Relaxed surfaces of Ta2Ni3Rh3 (Amm2)

Miller indices refer to the conventional cell with roughly a = 4.3 Å, b = 5.3 Å, c = 9.2 Å. A slab's termination, or an adsorbate's site, needn't be the most stable one. Unless it was free, the lattice is the bulk crystal's, which may come from another functional.

A (100) slab (6 Ni, 6 Rh and 4 Ta atoms), relaxed in r2SCAN with the first 8 atoms held:
16
Lattice="5.3092 0 0 -2.5726 4.6442 0 0 0 21.3795" pbc="T T F"
Rh 3.918 0.82 6.179
Ni 1.349 0.805 6.269
Ni 2.686 3.074 6.269
Ta 0.014 3.12 6.358
Rh 0.049 1.507 8.36
Ta 2.642 1.572 8.36
Ni -1.284 3.885 8.36
Rh 1.442 3.871 8.36
Ni 1.318 0.721 10.523
Rh 4.03 0.754 10.535
Ni 2.744 3.142 10.523
Ta 0.034 3.108 10.578
Ta 2.613 1.589 12.502
Ni -1.296 3.892 12.602
Rh -0.014 1.593 12.699
Rh 1.336 3.885 12.699

A (100) slab (6 Ni, 6 Rh and 4 Ta atoms), relaxed in r2SCAN with the first 8 atoms held:
16
Lattice="5.3092 0 0 -2.5726 4.6442 0 0 0 21.3795" pbc="T T F"
Rh -0.02 1.599 6.21
Rh 1.328 3.887 6.21
Ni -1.297 3.893 6.3
Ta 2.604 1.594 6.379
Ni 1.316 0.718 8.36
Rh 4.006 0.768 8.36
Ta 0.029 3.111 8.36
Ni 2.747 3.145 8.36
Rh 0.041 1.508 10.533
Ni -1.29 3.888 10.527
Rh 1.437 3.878 10.533
Ta 2.653 1.565 10.578
Ta 0.008 3.124 12.529
Ni 1.342 0.805 12.636
Ni 2.683 3.081 12.636
Rh 3.919 0.819 12.733

A (100) slab with F added as an adsorbate (1 F, 18 Ni, 18 Rh and 12 Ta atoms), relaxed in r2SCAN with the first 24 atoms held:
49
Lattice="-7.8817 4.6442 0 -0.164 -9.2885 0 0 0 21.3795" pbc="T T F"
Rh -0.184 -7.689 6.21
Rh -4.146 -5.401 6.21
Rh -2.757 -3.045 6.21
Rh -6.718 -0.757 6.21
Rh -1.409 -0.757 6.21
Rh -5.33 1.599 6.21
Ni -1.461 -5.396 6.3
Ni -4.033 -0.752 6.3
Ni -6.606 3.893 6.3
Ta -5.442 -3.05 6.379
Ta -0.133 -3.05 6.379
Ta -2.706 1.594 6.379
Ta -0.135 -6.177 8.36
Ni -2.727 -6.143 8.36
Ni -6.73 -3.927 8.36
Rh -4.04 -3.876 8.36
Ni -1.42 -3.927 8.36
Ni -5.299 -1.499 8.36
Ta -2.708 -1.533 8.36
Ni -3.993 0.718 8.36
Rh -6.613 0.768 8.36
Rh -1.304 0.768 8.36
Ni -7.872 3.145 8.36
Ta -5.28 3.111 8.36
Rh -4.037 -5.407 10.531
Ni -1.456 -5.396 10.516
Rh -8.009 -3.136 10.531
Ta -5.392 -3.078 10.549
Rh -2.708 -3.118 10.548
Ta -0.095 -3.072 10.549
Rh -6.612 -0.765 10.527
Ni -4.025 -0.756 10.538
Rh -1.321 -0.764 10.549
Rh -5.27 1.511 10.527
Ta -2.656 1.565 10.549
Ni -6.603 3.889 10.516
Ta -0.154 -6.163 12.534
Ta -5.301 3.122 12.533
Ni -2.788 -6.204 12.614
Ni -1.385 -3.866 12.595
Ni -6.704 -3.842 12.614
Ni -5.363 -1.581 12.601
Ni -3.952 0.815 12.6
Ni -7.906 3.087 12.595
Rh -1.53 -8.441 12.72
Rh -4.138 -3.855 12.719
Rh -6.688 0.813 12.718
Ta -2.72 -1.524 12.766
F -2.64 -1.556 14.643

A (100) slab with F added as an adsorbate (1 F, 18 Ni, 18 Rh and 12 Ta atoms), relaxed in r2SCAN with the first 24 atoms held:
49
Lattice="-7.8817 4.6442 0 -0.164 -9.2885 0 0 0 21.3795" pbc="T T F"
Rh -4.128 -3.824 6.179
Rh -6.7 0.82 6.179
Rh -1.391 0.82 6.179
Ni -2.787 -6.214 6.269
Ni -6.697 -3.839 6.269
Ni -1.388 -3.839 6.269
Ni -5.36 -1.57 6.269
Ni -0.051 -1.57 6.269
Ni -3.96 0.805 6.269
Ta -0.15 -6.169 6.358
Ta -2.722 -1.524 6.358
Ta -5.295 3.12 6.358
Rh -4.031 -5.418 8.36
Ni -1.448 -5.403 8.36
Rh -7.996 -3.137 8.36
Ta -5.404 -3.073 8.36
Rh -2.687 -3.137 8.36
Ta -0.095 -3.073 8.36
Rh -6.604 -0.773 8.36
Ni -4.021 -0.759 8.36
Rh -1.294 -0.773 8.36
Rh -5.26 1.507 8.36
Ta -2.667 1.572 8.36
Ni -6.593 3.885 8.36
Ta -0.127 -6.177 10.548
Ni -2.725 -6.148 10.513
Ni -6.724 -3.925 10.513
Rh -4.009 -3.891 10.532
Ni -1.41 -3.905 10.537
Ni -5.304 -1.498 10.522
Ni -3.996 0.722 10.522
Rh -1.275 0.748 10.532
Ni -7.885 3.126 10.538
Ta -5.276 3.104 10.548
Ta -2.699 -1.538 10.551
Rh -6.62 0.773 10.556
Ta -2.854 -7.693 12.496
Ta -5.436 -3.064 12.497
Ni -6.761 -5.396 12.561
Ni -1.456 -5.404 12.561
Ni -4.026 -0.757 12.583
Rh -0.176 -7.706 12.686
Rh -4.127 -5.4 12.686
Rh -2.758 -3.052 12.683
Rh -6.679 -0.786 12.674
Rh -1.404 -0.752 12.683
Rh -5.284 1.579 12.674
Ta -0.117 -3.059 12.786
F -7.906 1.537 14.66
